Crystal record: YTaGe (I4/mmm)

This crystal was derived from YZrGe (I4/mmm; itself a constructed crystal) by replacing Zr by Ta.

Method
r2SCAN: meta-GGA DFT (VASP), gave the structure
HSE06: hybrid DFT (VASP), at the r2SCAN geometry
PBEsol: plane-wave DFT (VASP), relaxed for itself
PET-MAD-S 1.6: machine-learned potential, relaxed for itself

Computing times, on virtual CPUs of a shared Intel Xeon server
Method | k-points | One run
r2SCAN (VASP) | 9×9×9 | not given
r2SCAN (GPAW) | 9×9×9 | 14 min on 6 CPUs
PBEsol (VASP) | 9×9×9 | not given
MS2 (VASP) | 9×9×9 | not given
HSE06 (VASP) | 8×8×8 | not given
PET-MAD-S 1.6 | n/a | under 1 s on 1 CPU
One run is the wall time to compute the 6-atom cell from scratch, at fixed geometry with those k-points, plus any analysis of its bands, orbitals and charges, which differs between methods. HSE06 (VASP) takes its exact exchange from every second k-point along each axis.

HSE06 tends to make a metal's bands too wide and its moments too large, so a GGA is often nearer to measurement. The density of states is a broadened average over interpolated bands, and can be 20% or more from the value at the Fermi level itself.

Structure
data_YTaGe
_symmetry_space_group_name_H-M 'I4/mmm'
_symmetry_Int_Tables_number 139
_cell_length_a 4.016
_cell_length_b 4.016
_cell_length_c 15.701
_cell_angle_alpha 90
_cell_angle_beta 90
_cell_angle_gamma 90
loop_
_atom_site_label
_atom_site_fract_x
_atom_site_fract_y
_atom_site_fract_z
Ge1 0 0 0.3757
Y1 0 0 0.1739
Ta1 0 0.5 0

Properties
Method | Formation energy (eV/atom) | Volume per atom (Å³) | Bulk modulus (GPa) | Density of states at E_F (states/eV per atom)
r2SCAN | −0.658 | 21.11 | n/a | 0.91
HSE06 | n/a | n/a | n/a | 0.66
PBEsol | −0.631 | 20.45 | n/a | 1.03
PET-MAD-S 1.6 | −0.679 | 21.29 | 89 | n/a

It has no band gap in r2SCAN, and the states at the Fermi level are mainly Y d and Ta d. It has none in HSE06 either.

Stability
At 0 K, PET-MAD-S 1.6 finds no imaginary vibration in a supercell of 24 atoms.